Relaxed structures from a DFT study of Li on Ga's site next to Li on Ga's site in Ga2O3 (C2/m)

They can include metastable forms and reference structures, such as a clean host or a free molecule. Learned potentials proposed many of the starting structures, and made any amorphous part.

A periodic cell (Ga66Li2O102, charge -3, net moment 1 μB), relaxed in DD-r2SCAN (26.5% exact exchange):
170
Lattice="-3.3153 -4.5262 -11.2031 -1.3831 -12.0698 5.6015 -10.7797 6.0349 -5.6015" pbc="T T T"
Ga -13.389 1.503 -15.15
O -13 -4.513 -13.405
O -12.982 -1.513 -13.396
O -13.011 1.482 -13.376
Ga -10.079 -2.996 -12.855
Ga -10.087 0.041 -12.863
O -9.082 -4.499 -12.573
O -9.1 -1.483 -12.567
Ga -13.254 -6.065 -12.213
Ga -13.31 -3.027 -12.245
Ga -13.319 -0.011 -12.231
O -11.43 -5.864 -11.633
O -5.33 -4.523 -11.553
O -11.42 -2.972 -11.584
O -11.423 0.001 -11.572
O -13.519 -7.532 -10.934
O -7.372 -6.022 -10.839
O -13.479 -4.494 -10.839
O -7.362 -3.005 -10.837
O -13.473 -1.503 -10.849
Ga -5.511 -6.033 -10.163
Ga -11.559 -4.521 -10.215
Ga -5.482 -3.012 -10.162
Ga -11.577 -1.505 -10.172
Ga -11.586 1.525 -10.189
Ga -11.604 -10.493 -10.135
Li -11.606 -7.611 -10.104
O -9.666 -7.535 -9.807
O -3.618 -6.037 -9.833
O -9.666 -4.523 -9.835
O -9.672 -1.51 -9.845
O -9.693 1.499 -9.831
Ga -8.696 0 -9.553
Ga -8.726 -9.021 -9.534
Ga -8.719 -6.059 -9.519
Ga -8.687 -3.02 -9.536
O -11.93 -12.081 -9.018
O -5.84 -7.551 -9.024
O -11.931 -5.916 -8.959
O -5.833 -4.519 -9.014
O -11.907 -3 -9.037
O -5.822 -1.502 -9.009
O -11.923 0.005 -9.027
O -11.937 3.018 -9.023
O -12.072 -9.164 -8.947
O -8.236 -12.069 -7.785
O -8.172 -9.076 -7.787
O -8.141 -6.025 -7.787
O -8.176 -2.993 -7.795
O -8.25 0.004 -7.789
Ga -5.395 -10.572 -7.262
Ga -11.453 -8.975 -7.284
Ga -11.43 -3.107 -7.269
Ga -11.467 -0.031 -7.265
Ga -11.486 3.003 -7.267
Ga -5.439 -7.549 -7.25
Ga -5.414 -4.526 -7.245
Ga -5.364 -1.5 -7.245
Li -11.428 -6.034 -7.095
O -4.399 -12.069 -6.996
O -4.435 -9.048 -6.968
O -4.445 -6.047 -6.958
O -4.415 -3.027 -6.959
O -10.479 -1.529 -6.988
O -10.498 1.493 -6.973
O -10.475 -10.545 -6.946
O -10.432 -7.569 -6.915
O -10.407 -4.509 -6.933
O -10.499 4.5 -6.947
Ga -8.63 -7.534 -6.67
Ga -8.608 -4.532 -6.656
Ga -8.586 -13.57 -6.631
Ga -8.595 -10.548 -6.636
Ga -2.503 -3.017 -6.649
Ga -8.588 -1.515 -6.637
Ga -8.598 1.511 -6.637
O -6.701 -13.583 -5.964
O -6.705 -10.58 -5.951
O -12.81 -9.067 -5.96
O -6.7 -1.481 -5.96
O -6.709 1.505 -5.961
O -6.739 -7.554 -5.941
O -12.871 -6.038 -5.864
O -6.724 -4.511 -5.944
O -8.743 -12.08 -5.231
O -8.739 -9.096 -5.206
O -8.738 -6.033 -5.215
O -2.694 -4.548 -5.236
O -8.729 -2.973 -5.224
O -2.713 -1.554 -5.245
O -8.759 0.008 -5.242
O -8.769 2.993 -5.241
Ga -6.862 -12.071 -4.566
Ga -6.899 -9.049 -4.553
Ga -12.976 -7.516 -4.6
Ga -6.874 0.007 -4.566
Ga -6.885 3.035 -4.57
Ga -6.905 -6.03 -4.55
Ga -6.887 -3.012 -4.546
O -11.068 -1.515 -4.265
O -11.082 1.507 -4.258
O -4.98 -15.093 -4.228
O -4.977 -12.08 -4.236
O -5.003 -9.042 -4.237
O -11.093 -7.555 -4.198
O -5 -6.033 -4.235
O -11.083 -4.522 -4.216
O -4.994 -3.014 -4.23
O -4.977 0.014 -4.227
Ga -3.948 -13.593 -3.987
Ga -4.024 -10.555 -3.96
Ga -10.098 -9.053 -3.962
Ga -4.014 -7.539 -3.952
Ga -10.107 -6.039 -3.983
Ga -10.082 -3.025 -3.966
Ga -10.099 -0.003 -3.96
Ga -10.1 3.015 -3.959
Ga -4.015 -4.523 -3.946
Ga -4.006 -1.506 -3.945
O -7.199 -10.57 -3.396
O -7.222 -7.544 -3.392
O -7.206 -4.52 -3.397
O -7.192 -1.488 -3.409
O -7.216 1.516 -3.415
O -3.578 -13.583 -2.203
O -3.56 -10.554 -2.205
O -9.648 -9.062 -2.191
O -3.558 -7.538 -2.194
O -9.673 -6.045 -2.212
O -3.558 -4.52 -2.187
O -9.595 -3.015 -2.22
O -3.565 -1.51 -2.18
O -3.552 1.52 -2.18
Ga -6.747 -10.564 -1.633
Ga -6.777 -7.537 -1.629
Ga -6.795 -4.527 -1.616
Ga -6.777 -1.486 -1.629
O -5.78 -9.043 -1.362
O -5.777 -6.036 -1.367
O -11.86 -4.538 -1.368
O -5.8 -3.01 -1.367
O -5.758 -12.066 -1.349
Ga -3.826 -12.074 -1.048
Ga -3.879 -9.055 -1.037
Ga -9.976 -7.531 -1.048
Ga -3.896 -6.032 -1.032
Ga -9.94 -4.504 -1.018
Ga -3.916 -3.014 -1.018
Ga -3.886 0.004 -1.027
O -2.015 -9.045 -0.383
O -8.11 -7.586 -0.363
O -2.018 -6.04 -0.374
O -8.126 -4.669 -0.405
O -2.028 -3.022 -0.364
O -10.172 -6.085 0.345
O -4.085 -10.513 0.357
O -4.058 -7.537 0.36
O -4.061 -4.535 0.359
Ga -2.189 -10.608 1.01
Ga -2.179 -7.572 1.019
Ga -2.198 -4.536 1.028
O -6.371 -9.039 1.375
O -6.369 -6.029 1.378
Ga -5.379 -10.545 1.657
Ga -5.385 -7.527 1.656
O -2.578 -12.08 2.235
O -2.521 -9.07 2.178
O -2.513 -6.052 2.172
Ga -2.05 -9.063 3.941
Ga -2.058 -12.08 3.963

A periodic cell (Ga66Li2O102), relaxed in r2SCAN:
170
Lattice="-3.3555 -4.5596 -11.2827 -1.3864 -12.1589 5.6413 -10.8701 6.0794 -5.6413" pbc="T T T"
Ga -13.536 1.509 -15.25
O -13.046 -4.578 -13.5
O -13.046 -1.533 -13.487
O -13.07 1.505 -13.479
Ga -10.193 -3.04 -12.942
Ga -10.18 -0.008 -12.942
O -9.179 -4.55 -12.669
O -9.186 -1.525 -12.656
Ga -13.397 -6.108 -12.348
Ga -13.378 -3.064 -12.324
Ga -13.388 -0.016 -12.318
O -11.529 -6.097 -11.696
O -5.389 -4.561 -11.646
O -11.513 -3.042 -11.622
O -11.512 -0.006 -11.632
O -13.574 -7.608 -10.949
O -7.452 -6.079 -10.919
O -13.563 -4.567 -10.93
O -7.444 -3.04 -10.92
O -13.556 -1.535 -10.902
Ga -11.699 -10.612 -10.217
Ga -11.708 -7.547 -10.192
Ga -5.566 -6.087 -10.236
Ga -11.699 -4.624 -10.184
Ga -5.56 -3.05 -10.238
Ga -11.672 -1.539 -10.224
Ga -11.687 1.522 -10.232
O -9.781 -7.607 -9.924
O -3.661 -6.09 -9.896
O -9.778 -4.554 -9.931
O -9.766 -1.525 -9.904
O -9.762 1.521 -9.93
Ga -8.796 -9.109 -9.617
Ga -8.822 -6.083 -9.637
Ga -8.787 -3.053 -9.621
Ga -8.78 -0.005 -9.629
O -12.051 -12.142 -9.065
O -5.922 -7.607 -9.07
O -11.964 -6.083 -9.058
O -5.929 -4.573 -9.072
O -5.928 -1.53 -9.083
O -12.02 -0.002 -9.073
O -11.906 3.104 -9.11
O -11.984 -9.076 -9.015
O -11.978 -3.075 -9.026
O -8.314 -12.151 -7.853
O -8.335 0.001 -7.851
O -8.444 -9.056 -7.812
O -8.496 -6.08 -7.836
O -8.449 -3.105 -7.813
Ga -5.417 -10.651 -7.303
Ga -5.386 -7.621 -7.313
Ga -5.41 -4.575 -7.314
Ga -11.634 -3.013 -7.25
Ga -5.435 -1.515 -7.314
Ga -11.575 0.004 -7.295
Ga -11.568 3.052 -7.303
Ga -11.622 -9.149 -7.247
Li -11.688 -6.083 -7.229
O -4.436 -12.172 -7.03
O -10.583 -10.642 -6.991
O -4.409 -9.143 -7.031
O -4.421 -6.092 -7.017
O -4.457 -3.041 -7.028
O -10.593 -1.522 -6.993
O -10.589 1.524 -7.02
O -10.577 4.553 -6.993
Ga -8.664 -13.675 -6.689
Ga -8.658 -10.632 -6.688
Ga -2.577 -3.055 -6.697
Ga -8.668 -1.523 -6.691
Ga -8.683 1.538 -6.699
Ga -8.566 -7.557 -6.588
Ga -8.578 -4.605 -6.588
O -10.697 -7.67 -6.365
O -10.705 -4.49 -6.37
O -6.777 -13.68 -6.012
O -6.761 -10.655 -6.018
O -12.98 -9.154 -6.012
O -6.702 -7.65 -6.011
O -13.046 -6.077 -5.966
O -6.714 -4.523 -6.003
O -6.776 -1.503 -6.024
O -6.799 1.534 -6.021
O -8.828 -12.16 -5.288
O -8.75 -9.156 -5.267
O -8.695 -6.082 -5.317
O -2.709 -4.577 -5.258
O -8.761 -3.006 -5.271
O -2.771 -1.557 -5.279
O -8.843 0.005 -5.291
O -8.842 3.042 -5.302
O -11.036 -7.669 -4.912
O -11.044 -4.49 -4.917
Ga -13.163 -7.555 -4.694
Ga -6.937 -12.169 -4.603
Ga -6.889 -9.136 -4.588
Ga -6.907 -3.026 -4.585
Ga -6.966 0.015 -4.606
Ga -6.977 3.063 -4.6
Ga -6.953 -6.074 -4.532
O -5.05 -15.213 -4.264
O -5.03 -12.172 -4.279
O -5.003 -9.132 -4.276
O -5.038 -6.082 -4.264
O -5.027 -3.039 -4.254
O -11.158 -1.518 -4.291
O -5.064 0.012 -4.265
O -11.169 1.524 -4.268
Li -10.053 -6.076 -4.053
Ga -4.036 -13.698 -4.008
Ga -4.024 -10.659 -3.99
Ga -10.108 -9.147 -4.032
Ga -4.042 -7.598 -3.979
Ga -4.049 -4.565 -3.968
Ga -10.119 -3.011 -4.035
Ga -4.075 -1.506 -3.969
Ga -10.175 0.007 -3.982
Ga -10.162 3.04 -3.981
O -7.279 -10.654 -3.439
O -7.258 -7.624 -3.429
O -7.262 -4.532 -3.414
O -7.285 -1.505 -3.445
O -7.309 1.532 -3.437
O -9.763 -9.085 -2.256
O -9.757 -3.083 -2.267
O -3.609 -13.707 -2.227
O -3.613 -10.615 -2.212
O -3.592 -7.585 -2.202
O -9.777 -6.077 -2.224
O -3.557 -4.55 -2.2
O -3.556 -1.507 -2.21
O -3.563 1.527 -2.213
Ga -6.829 -10.641 -1.662
Ga -6.847 -7.58 -1.651
Ga -6.819 -1.509 -1.673
Ga -6.835 -4.542 -1.633
O -5.834 -12.157 -1.377
O -5.868 -9.107 -1.365
O -5.841 -6.067 -1.362
O -11.96 -4.552 -1.358
O -5.821 -3.026 -1.377
Ga -3.918 -12.165 -1.109
Ga -3.982 -9.103 -1.053
Ga -10.042 -7.536 -1.099
Ga -10.033 -4.613 -1.091
Ga -3.934 -6.07 -1.038
Ga -3.925 -3.03 -1.044
Ga -3.919 0.006 -1.046
O -2.121 -9.083 -0.374
O -8.178 -7.593 -0.352
O -2.044 -6.079 -0.353
O -2.041 -3.04 -0.363
O -8.167 -4.551 -0.333
O -4.169 -10.589 0.37
O -4.11 -7.584 0.377
O -10.212 -6.063 0.414
O -4.094 -4.56 0.371
Ga -2.305 -10.683 0.947
Ga -2.213 -7.607 1.047
Ga -2.207 -4.564 1.048
O -6.463 -9.096 1.39
O -6.435 -6.068 1.389
Ga -5.485 -10.618 1.673
Ga -5.454 -7.588 1.663
O -2.375 -12.159 2.195
O -2.427 -9.184 2.171
O -2.558 -6.088 2.212
Ga -2.049 -12.157 3.996
Ga -2.075 -9.13 3.976

A periodic cell (Ga66Li2O102, charge -1, net moment 1 μB), relaxed in r2SCAN:
170
Lattice="-3.3555 -4.5596 -11.2827 -1.3864 -12.1589 5.6413 -10.8701 6.0794 -5.6413" pbc="T T T"
Ga -13.54 1.506 -15.25
O -13.041 -4.572 -13.502
O -13.056 -1.527 -13.49
O -13.08 1.504 -13.477
Ga -10.188 -3.039 -12.942
Ga -10.182 -0.007 -12.937
O -9.182 -4.551 -12.659
O -9.186 -1.522 -12.652
Ga -13.39 -6.104 -12.347
Ga -13.378 -3.062 -12.328
Ga -13.407 -0.013 -12.317
O -11.522 -6.085 -11.683
O -5.389 -4.564 -11.645
O -11.514 -3.033 -11.633
O -11.52 -0.004 -11.635
O -13.577 -7.615 -10.944
O -7.453 -6.08 -10.92
O -13.564 -4.563 -10.939
O -7.443 -3.038 -10.919
O -13.57 -1.523 -10.915
Ga -11.696 -10.611 -10.213
Ga -11.711 -7.546 -10.19
Ga -5.566 -6.087 -10.238
Ga -11.7 -4.615 -10.166
Ga -5.559 -3.048 -10.237
Ga -11.679 -1.538 -10.226
Ga -11.692 1.522 -10.235
O -9.783 -7.6 -9.905
O -3.658 -6.095 -9.906
O -9.773 -4.545 -9.906
O -9.767 -1.523 -9.906
O -9.763 1.521 -9.926
Ga -8.796 -9.105 -9.613
Ga -8.813 -6.077 -9.622
Ga -8.774 -3.043 -9.603
Ga -8.781 -0.005 -9.621
O -12.04 -12.146 -9.063
O -5.91 -7.613 -9.078
O -11.998 -6.088 -9.068
O -5.922 -4.574 -9.08
O -12.014 -3.049 -9.051
O -5.913 -1.523 -9.082
O -12.024 0.003 -9.076
O -11.912 3.098 -9.109
O -11.983 -9.079 -9.009
O -8.323 -12.146 -7.845
O -8.444 -9.059 -7.808
O -8.391 -6.099 -7.849
O -8.343 -3.067 -7.824
O -8.325 0.007 -7.847
Ga -5.416 -10.653 -7.31
Ga -5.393 -7.621 -7.317
Ga -5.46 -4.574 -7.305
Ga -11.572 -3.067 -7.272
Ga -5.441 -1.514 -7.308
Ga -11.571 -0.009 -7.299
Ga -11.563 3.05 -7.305
Ga -11.63 -9.145 -7.238
Li -11.665 -6.051 -7.229
O -4.434 -12.173 -7.03
O -10.588 -10.64 -6.985
O -4.41 -9.142 -7.036
O -4.442 -6.083 -7.022
O -4.479 -3.051 -7.028
O -10.581 -1.523 -7.013
O -10.587 1.52 -7.022
O -10.572 4.556 -7.005
O -10.6 -4.542 -6.769
Ga -8.663 -13.675 -6.686
Ga -8.662 -10.631 -6.681
Ga -2.596 -3.057 -6.692
Ga -8.67 -1.529 -6.684
Ga -8.679 1.536 -6.697
Ga -8.562 -7.551 -6.591
Ga -8.672 -4.601 -6.611
O -10.698 -7.683 -6.36
O -6.776 -13.678 -6.008
O -6.758 -10.659 -6.019
O -12.992 -9.165 -6.01
O -6.699 -7.664 -6.007
O -13.035 -6.098 -5.956
O -6.756 -4.525 -5.992
O -6.776 -1.493 -6.01
O -6.788 1.539 -6.021
O -8.827 -12.16 -5.281
O -8.747 -9.167 -5.261
O -8.714 -6.1 -5.321
O -2.724 -4.58 -5.257
O -8.802 -3.004 -5.26
O -2.785 -1.575 -5.279
O -8.838 0.013 -5.289
O -8.835 3.043 -5.302
O -11.041 -7.683 -4.908
Ga -13.178 -7.554 -4.686
Ga -6.931 -12.167 -4.603
Ga -6.885 -9.135 -4.588
Ga -6.946 -3.032 -4.589
Ga -6.956 0.017 -4.604
Ga -6.957 3.06 -4.601
Ga -6.977 -6.067 -4.542
O -11.151 -4.544 -4.515
O -5.047 -15.213 -4.271
O -5.024 -12.171 -4.279
O -4.998 -9.135 -4.277
O -5.053 -6.083 -4.265
O -5.051 -3.04 -4.253
O -11.166 -1.523 -4.274
O -5.051 0.024 -4.261
O -11.161 1.515 -4.272
Ga -4.034 -13.697 -4.002
Ga -4.014 -10.659 -3.99
Ga -10.107 -9.145 -4.03
Ga -4.047 -7.594 -3.98
Li -10.08 -6.047 -4.042
Ga -4.07 -4.564 -3.97
Ga -10.178 -3.069 -4.011
Ga -4.089 -1.511 -3.968
Ga -10.172 -0.011 -3.984
Ga -10.16 3.033 -3.986
O -7.267 -10.653 -3.434
O -7.253 -7.626 -3.428
O -7.276 -4.535 -3.407
O -7.276 -1.499 -3.442
O -7.301 1.536 -3.438
O -9.761 -9.085 -2.253
O -3.621 -13.712 -2.219
O -3.603 -10.621 -2.215
O -3.596 -7.582 -2.206
O -9.744 -6.081 -2.201
O -3.57 -4.55 -2.203
O -9.718 -3.06 -2.24
O -3.575 -1.515 -2.207
O -3.57 1.526 -2.204
Ga -6.812 -10.64 -1.658
Ga -6.835 -7.586 -1.651
Ga -6.824 -1.51 -1.669
Ga -6.845 -4.545 -1.63
O -5.827 -12.161 -1.371
O -5.846 -9.108 -1.363
O -5.843 -6.065 -1.36
O -11.964 -4.549 -1.379
O -5.831 -3.03 -1.367
Ga -3.902 -12.159 -1.092
Ga -10.036 -7.536 -1.088
Ga -10.033 -4.601 -1.099
Ga -3.943 -9.111 -1.048
Ga -3.934 -6.073 -1.041
Ga -3.931 -3.033 -1.041
Ga -3.92 0.004 -1.045
O -2.079 -9.083 -0.383
O -2.042 -6.072 -0.359
O -2.04 -3.04 -0.368
O -8.163 -7.601 -0.345
O -8.163 -4.551 -0.317
O -4.13 -10.593 0.362
O -4.103 -7.577 0.366
O -10.21 -6.068 0.422
O -4.096 -4.555 0.371
Ga -2.212 -10.682 0.973
Ga -2.207 -7.617 1.042
Ga -2.201 -4.569 1.042
O -6.439 -9.103 1.393
O -6.427 -6.069 1.393
Ga -5.438 -10.619 1.665
Ga -5.437 -7.589 1.663
O -2.48 -12.182 2.213
O -2.531 -9.149 2.186
O -2.562 -6.084 2.207
Ga -2.058 -12.157 3.985
Ga -2.086 -9.124 3.962

A periodic cell (Ga66Li2O102, charge -3, net moment 1 μB), relaxed in r2SCAN:
170
Lattice="-3.3555 -4.5596 -11.2827 -1.3864 -12.1589 5.6413 -10.8701 6.0794 -5.6413" pbc="T T T"
Ga -13.512 1.515 -15.256
O -13.108 -4.547 -13.499
O -13.089 -1.524 -13.491
O -13.119 1.493 -13.47
Ga -10.181 0.038 -12.956
Ga -10.174 -3.021 -12.947
O -9.169 -4.534 -12.666
O -9.186 -1.496 -12.658
Ga -13.371 -6.109 -12.3
Ga -13.427 -3.049 -12.332
Ga -13.438 -0.011 -12.319
O -11.532 -5.917 -11.711
O -11.524 -2.997 -11.662
O -11.525 0 -11.651
O -5.385 -4.557 -11.633
O -13.633 -7.586 -11.008
O -7.443 -6.067 -10.919
O -13.598 -4.532 -10.918
O -7.434 -3.028 -10.916
O -13.592 -1.515 -10.928
Ga -11.663 -4.563 -10.276
Ga -11.688 1.536 -10.261
Ga -11.706 -10.568 -10.204
Li -11.71 -7.651 -10.172
Ga -5.566 -6.078 -10.235
Ga -5.537 -3.035 -10.233
Ga -11.679 -1.518 -10.242
O -9.756 -7.59 -9.881
O -3.659 -6.081 -9.9
O -9.751 -4.558 -9.908
O -9.759 -1.521 -9.913
O -9.78 1.51 -9.899
Ga -8.806 -9.085 -9.599
Ga -8.799 -6.105 -9.584
Ga -8.767 -3.043 -9.602
Ga -8.775 0 -9.619
O -12.042 -12.169 -9.082
O -5.906 -7.607 -9.088
O -5.9 -4.553 -9.079
O -12.019 -3.021 -9.1
O -5.889 -1.513 -9.074
O -12.035 0.005 -9.092
O -12.048 3.042 -9.088
O -12.181 -9.224 -9.014
O -12.033 -5.961 -9.023
O -8.242 -3.015 -7.85
O -8.299 -12.16 -7.841
O -8.238 -9.144 -7.842
O -8.209 -6.071 -7.841
O -8.314 0.006 -7.844
Ga -5.445 -10.65 -7.316
Ga -11.548 -9.044 -7.341
Ga -5.491 -7.605 -7.303
Ga -5.465 -4.56 -7.298
Ga -11.524 -3.129 -7.322
Ga -5.415 -1.512 -7.299
Ga -11.564 -0.03 -7.319
Ga -11.584 3.027 -7.321
Li -11.538 -6.079 -7.157
O -4.442 -12.158 -7.048
O -10.564 -10.626 -6.996
O -4.477 -9.115 -7.019
O -10.528 -7.62 -6.971
O -4.488 -6.092 -7.009
O -10.502 -4.55 -6.991
O -4.458 -3.049 -7.011
O -10.568 -1.538 -7.039
O -10.587 1.506 -7.025
O -10.588 4.535 -6.997
Ga -8.661 -13.672 -6.68
Ga -8.669 -10.628 -6.685
Ga -8.711 -7.592 -6.717
Ga -8.688 -4.564 -6.705
Ga -2.53 -3.04 -6.697
Ga -8.663 -1.525 -6.686
Ga -8.673 1.523 -6.685
O -6.76 -13.683 -6.004
O -6.765 -10.657 -5.992
O -12.914 -9.132 -6.002
O -6.799 -7.61 -5.981
O -6.784 -4.545 -5.985
O -6.76 -1.494 -6.001
O -6.768 1.518 -6
O -12.974 -6.082 -5.906
O -8.818 -12.168 -5.272
O -8.815 -6.078 -5.257
O -2.722 -4.58 -5.276
O -8.807 -2.998 -5.265
O -2.742 -1.564 -5.285
O -8.834 0.008 -5.281
O -8.843 3.018 -5.28
O -8.815 -9.16 -5.247
Ga -6.921 -12.16 -4.597
Ga -6.958 -9.116 -4.585
Ga -13.082 -7.571 -4.632
Ga -6.965 -6.075 -4.583
Ga -6.947 -3.035 -4.579
Ga -6.933 0.007 -4.597
Ga -6.944 3.058 -4.599
O -5.024 -15.204 -4.254
O -5.022 -12.169 -4.262
O -5.047 -9.11 -4.264
O -5.044 -6.077 -4.264
O -5.039 -3.037 -4.258
O -11.157 -1.527 -4.293
O -5.022 0.014 -4.256
O -11.173 1.518 -4.286
O -11.183 -7.61 -4.227
O -11.172 -4.555 -4.246
Ga -3.984 -13.692 -4.014
Ga -4.059 -10.634 -3.985
Ga -10.181 -9.12 -3.987
Ga -4.05 -7.595 -3.978
Ga -10.189 -6.084 -4.007
Ga -4.051 -4.557 -3.972
Ga -10.164 -3.047 -3.99
Ga -4.043 -1.518 -3.971
Ga -10.182 -0.003 -3.986
Ga -10.183 3.038 -3.985
O -7.27 -10.648 -3.421
O -7.292 -7.6 -3.417
O -7.277 -4.554 -3.422
O -7.263 -1.5 -3.435
O -7.286 1.528 -3.439
O -3.599 -13.682 -2.218
O -3.58 -10.633 -2.219
O -9.715 -9.128 -2.206
O -3.579 -7.593 -2.209
O -9.74 -6.089 -2.225
O -3.578 -4.553 -2.202
O -9.664 -3.037 -2.234
O -3.585 -1.522 -2.196
O -3.573 1.53 -2.195
Ga -6.802 -10.642 -1.648
Ga -6.832 -7.593 -1.643
Ga -6.852 -4.561 -1.629
Ga -6.834 -1.498 -1.642
O -5.805 -12.155 -1.361
O -5.826 -9.111 -1.374
O -5.824 -6.08 -1.379
O -11.952 -4.57 -1.378
O -5.847 -3.034 -1.381
Ga -3.858 -12.164 -1.052
Ga -10.053 -7.586 -1.055
Ga -3.909 -9.121 -1.045
Ga -3.928 -6.076 -1.041
Ga -10.016 -4.537 -1.023
Ga -3.948 -3.036 -1.027
Ga -3.918 0.003 -1.036
O -2.029 -9.113 -0.383
O -8.171 -7.638 -0.361
O -2.033 -6.085 -0.375
O -8.188 -4.694 -0.402
O -2.043 -3.044 -0.365
O -10.248 -6.125 0.346
O -4.117 -10.592 0.357
O -4.089 -7.593 0.36
O -4.092 -4.569 0.359
Ga -2.205 -10.686 1.018
Ga -2.193 -7.628 1.027
Ga -2.213 -4.569 1.036
O -6.418 -9.105 1.387
O -6.415 -6.071 1.389
Ga -5.419 -10.622 1.671
Ga -5.424 -7.582 1.669
O -2.545 -9.137 2.193
O -2.537 -6.096 2.187
O -2.602 -12.169 2.251
Ga -2.069 -12.168 3.989
Ga -2.06 -9.13 3.967
